Relaxed structures from a DFT study of B on Al's site next to a vacancy of N in AlN (P63mc)

They can include metastable forms, forms that only their symmetry keeps from distorting, and reference structures, such as a clean host or a free molecule. Many lattices were held, and may come from another functional. Learned potentials proposed many of the starting structures, and made any amorphous part.

A supercell with the defect (79 Al, 1 B and 79 N atoms, charge +1), relaxed in r2SCAN:
159
Lattice="-12.4285 0 0 6.2142 -5.3817 9.9579 -1.5536 13.4542 0" pbc="T T T"
Al -12.404 1.721 0.022
Al -9.271 1.798 0.019
Al -6.187 1.81 0.007
Al -10.874 4.481 0.004
Al -7.768 4.489 0.002
Al -4.651 4.481 0.005
Al -1.536 4.462 0.001
Al -9.341 7.197 0
Al -6.224 7.169 0.001
Al -3.111 7.159 0.002
Al -10.932 9.921 0.026
Al -7.786 9.869 0.006
Al -9.3 12.6 0.021
Al -6.227 12.559 0.001
B -12.016 12.796 0.186
N -10.797 -0.852 1.667
N -7.742 -0.884 1.908
N -4.648 -0.897 1.9
N -1.53 -0.905 1.854
N -9.296 1.805 1.904
N -6.196 1.803 1.906
N -3.094 1.79 1.896
N 0.011 1.785 1.902
N -10.872 4.486 1.901
N -7.763 4.489 1.902
N -4.653 4.488 1.904
N -1.549 4.482 1.9
N -9.327 7.184 1.9
N -6.217 7.175 1.902
N -3.106 7.18 1.9
N -0.006 7.184 1.895
N -10.877 9.879 1.907
N -7.767 9.869 1.905
N -4.663 9.863 1.893
N -1.55 9.89 1.856
Al -1.516 11.682 2.402
Al -10.855 0.923 2.464
Al -7.742 0.91 2.506
Al -4.648 0.898 2.495
Al -1.548 0.891 2.48
Al -9.315 3.601 2.495
Al -6.205 3.598 2.499
Al -3.104 3.587 2.494
Al 0.002 3.588 2.488
Al -10.881 6.284 2.486
Al -7.772 6.283 2.488
Al -4.661 6.283 2.495
Al -1.557 6.279 2.49
Al -9.318 8.973 2.495
Al -6.215 8.966 2.494
Al -3.107 8.977 2.481
Al -0.005 8.975 2.478
Al -10.841 11.665 2.468
Al -7.748 11.657 2.503
Al -4.647 11.653 2.48
N 0.034 -1.774 4.317
N -9.322 -1.781 4.36
N -6.204 -1.803 4.403
N -3.094 -1.799 4.385
N -7.757 0.898 4.398
N -4.656 0.896 4.394
N -1.554 0.893 4.378
N 1.561 0.884 4.355
N -9.325 3.585 4.392
N -6.212 3.596 4.405
N -3.115 3.591 4.399
N -0.005 3.582 4.385
N -7.78 6.276 4.391
N -4.669 6.287 4.399
N -1.564 6.281 4.393
N 1.543 6.28 4.388
N -9.317 8.973 4.4
N -6.212 8.962 4.398
N -3.101 8.978 4.387
N -0.001 8.975 4.376
Al -7.758 -0.898 4.98
Al -4.649 -0.898 4.983
Al -1.537 -0.9 4.959
Al 1.564 -0.894 4.98
Al -9.318 1.788 4.973
Al -6.206 1.798 4.987
Al -3.105 1.796 4.983
Al 0.002 1.787 4.966
Al -7.775 4.484 4.978
Al -4.662 4.499 4.998
Al -1.558 4.484 4.98
Al 1.544 4.483 4.974
Al -9.333 7.173 4.974
Al -6.231 7.168 4.982
Al -3.116 7.181 4.987
Al -0.011 7.18 4.973
Al -7.756 9.857 4.999
Al -4.661 9.861 4.986
Al -1.546 9.883 4.956
Al 1.553 9.872 4.968
N -6.187 -3.617 6.918
N -3.12 -3.609 6.903
N 0.003 -3.577 6.861
N 3.113 -3.589 6.871
N -7.757 -0.912 6.881
N -4.656 -0.901 6.884
N -1.549 -0.905 6.865
N 1.559 -0.903 6.872
N -6.214 1.799 6.887
N -3.112 1.804 6.885
N -0.001 1.784 6.868
N 3.102 1.779 6.871
N -7.788 4.472 6.886
N -4.675 4.521 6.919
N -1.566 4.486 6.881
N 1.537 4.476 6.872
N -6.265 7.148 6.896
N -9.346 7.166 6.883
N -3.138 7.179 6.903
N -0.02 7.178 6.874
Al -6.201 -1.811 7.476
Al -3.105 -1.801 7.464
Al 0.004 -1.791 7.471
Al 3.113 -1.799 7.471
Al -7.767 0.888 7.466
Al -4.662 0.897 7.471
Al -1.559 0.895 7.463
Al 1.549 0.89 7.47
Al -6.224 3.592 7.469
Al -3.122 3.602 7.477
Al -0.016 3.579 7.463
Al 3.082 3.57 7.459
Al -7.816 6.253 7.476
Al -4.71 6.318 7.506
Al -1.572 6.279 7.465
Al 1.523 6.266 7.459
Al -6.202 8.91 7.507
Al -3.095 8.979 7.468
Al 0 8.973 7.459
Al 3.107 8.961 7.463
N -1.523 -4.467 9.37
N 1.565 -4.486 9.363
N 4.689 -4.531 9.361
N -6.187 -1.855 9.379
N -3.112 -1.811 9.368
N 0.004 -1.786 9.368
N 3.119 -1.809 9.369
N -4.673 0.901 9.372
N -1.573 0.903 9.366
N 1.547 0.89 9.368
N 4.664 0.883 9.367
N -6.244 3.629 9.367
N -3.157 3.637 9.38
N -0.029 3.58 9.364
N 3.076 3.567 9.357
N -1.584 6.282 9.369
N 1.52 6.259 9.357
N -4.587 -4.701 9.477
N -4.817 6.449 9.477
Al 4.605 4.507 9.912
Al 3.101 7.116 9.91
Al 3.125 -3.605 9.957
Al -6.227 1.806 9.955
Al 1.526 4.467 9.952
